Relaxed point defects in Ca2Pt3Sn5 (Pnma)

Each is one defect in a periodic cell, named by the atoms that it adds and removes. Nearby atoms may have rearranged, and its site needn't be the most stable one. Unless it was free, the lattice is the bulk crystal's, which may come from another functional.

One Pt vacancy (Ca16Pt23Sn40), relaxed in r2SCAN:
79
Lattice="7.4169 -4.4698 0 14.8339 0 0 0 0 26.5686" pbc="T T T"
Pt 1.899 -1.113 0.748
Pt 9.316 -1.122 0.748
Sn 15.127 -3.352 1.132
Sn 18.274 -3.352 1.148
Sn 7.704 -3.352 1.158
Sn 10.86 -3.352 1.154
Ca 5.574 -1.112 2.058
Ca 12.991 -1.123 2.058
Sn 8.982 -1.116 3.5
Sn 16.399 -1.119 3.5
Pt 7.122 -3.352 3.804
Pt 14.572 -3.352 3.771
Sn 11.857 -3.352 4.084
Sn 19.238 -3.352 4.061
Pt 3.726 -1.117 5.31
Pt 11.143 -1.118 5.31
Sn 13.943 -1.154 5.389
Sn 6.526 -1.081 5.389
Ca 9.031 -3.352 6.003
Ca 16.443 -3.352 6.025
Ca 20.153 -3.352 7.195
Ca 12.676 -3.352 7.441
Sn 2.859 -1.129 7.929
Sn 10.276 -1.106 7.929
Pt 7.452 -1.118 7.974
Pt 14.869 -1.117 7.974
Sn 8.278 -3.352 9.174
Sn 15.574 -3.352 9.225
Pt 18.271 -3.352 9.529
Sn 5.4 -1.389 9.792
Sn 12.816 -0.846 9.792
Ca 1.888 -1.102 11.25
Ca 9.305 -1.133 11.25
Sn 11.427 -3.352 12.02
Sn 7.15 -3.352 12.126
Sn 14.578 -3.352 12.119
Sn 18.81 -3.352 12.198
Pt 5.611 -1.11 12.521
Pt 13.028 -1.125 12.521
Pt 9.167 -3.352 14.043
Pt 16.643 -3.352 14.035
Sn 10.823 -1.154 14.411
Sn 3.406 -1.081 14.411
Sn 7.666 -1.105 14.428
Sn 15.083 -1.13 14.428
Ca 12.963 -3.352 15.329
Ca 20.358 -3.352 15.325
Sn 9.547 -3.352 16.786
Sn 16.97 -3.352 16.775
Pt 3.977 -1.118 17.052
Pt 11.394 -1.117 17.052
Sn 6.695 -1.118 17.34
Sn 14.112 -1.117 17.34
Pt 7.395 -3.352 18.587
Sn 12.007 -3.352 18.648
Pt 14.815 -3.352 18.582
Sn 19.424 -3.352 18.65
Ca 2.092 -1.118 19.3
Ca 9.509 -1.117 19.3
Ca 5.804 -1.117 20.543
Ca 13.221 -1.118 20.543
Sn 8.305 -3.352 21.194
Sn 15.723 -3.352 21.191
Pt 11.113 -3.352 21.261
Pt 18.526 -3.352 21.26
Sn 2.996 -1.117 22.503
Sn 10.413 -1.118 22.503
Pt 7.693 -1.117 22.783
Pt 15.11 -1.118 22.783
Sn 5.846 -3.352 23.071
Sn 13.265 -3.352 23.071
Ca 9.254 -3.352 24.514
Ca 16.668 -3.352 24.512
Sn 3.965 -1.116 25.424
Sn 7.116 -1.122 25.42
Sn 11.382 -1.119 25.424
Sn 14.533 -1.113 25.42
Pt 12.926 -3.352 25.822
Pt 20.339 -3.352 25.825

One Ca vacancy (Ca15Pt24Sn40), relaxed in r2SCAN:
79
Lattice="7.4169 -4.4698 0 14.8339 0 0 0 0 26.5686" pbc="T T T"
Pt 1.907 -1.142 0.763
Pt 9.324 -1.093 0.763
Sn 7.744 -3.352 1.123
Sn 10.856 -3.352 1.079
Sn 15.135 -3.352 1.117
Sn 18.296 -3.352 1.104
Ca 5.596 -1.119 2.005
Ca 13.013 -1.116 2.005
Sn 8.987 -1.111 3.491
Sn 16.404 -1.124 3.491
Pt 7.14 -3.352 3.768
Pt 14.567 -3.352 3.768
Sn 11.84 -3.352 4.021
Sn 19.252 -3.352 4.034
Pt 3.732 -1.114 5.301
Pt 11.149 -1.121 5.301
Sn 6.529 -1.116 5.355
Sn 13.946 -1.119 5.355
Ca 9.027 -3.352 6.008
Ca 16.446 -3.352 6.016
Ca 12.729 -3.352 7.248
Ca 20.148 -3.352 7.248
Sn 2.816 -1.116 7.907
Sn 10.233 -1.118 7.907
Pt 7.429 -1.118 7.971
Pt 14.846 -1.117 7.971
Sn 8.122 -3.352 9.217
Sn 15.539 -3.352 9.218
Pt 10.842 -3.352 9.5
Pt 18.259 -3.352 9.499
Sn 5.273 -1.118 9.786
Sn 12.69 -1.117 9.786
Ca 1.866 -1.117 11.232
Ca 9.283 -1.118 11.232
Sn 7.147 -3.352 12.144
Sn 11.416 -3.352 12.14
Sn 14.564 -3.352 12.142
Sn 18.831 -3.352 12.141
Pt 5.601 -1.118 12.542
Pt 13.018 -1.117 12.542
Pt 9.217 -3.352 14.041
Pt 16.635 -3.352 14.037
Sn 3.402 -1.116 14.445
Sn 7.671 -1.117 14.439
Sn 10.819 -1.119 14.445
Sn 15.088 -1.118 14.439
Ca 12.957 -3.352 15.348
Ca 20.365 -3.352 15.343
Sn 9.545 -3.352 16.798
Sn 16.968 -3.352 16.797
Pt 3.978 -1.127 17.087
Pt 11.395 -1.108 17.087
Sn 6.701 -1.128 17.363
Sn 14.118 -1.107 17.363
Pt 7.389 -3.352 18.63
Sn 12.021 -3.352 18.644
Pt 14.815 -3.352 18.585
Sn 19.409 -3.352 18.692
Ca 2.09 -1.093 19.351
Ca 9.507 -1.142 19.351
Ca 5.778 -1.124 20.564
Ca 13.194 -1.111 20.564
Pt 11.118 -3.352 21.221
Sn 15.725 -3.352 21.193
Sn 8.301 -3.352 21.285
Pt 18.487 -3.352 21.335
Sn 10.38 -1.197 22.584
Sn 2.963 -1.038 22.584
Pt 15.087 -1.166 22.744
Pt 7.67 -1.069 22.744
Sn 5.841 -3.352 23.099
Sn 13.264 -3.352 23.1
Ca 16.697 -3.352 24.529
Sn 7.233 -1.234 25.376
Sn 11.392 -1.204 25.406
Sn 3.975 -1.031 25.406
Sn 14.65 -1.001 25.376
Pt 13.052 -3.352 25.844
Pt 20.339 -3.352 25.824
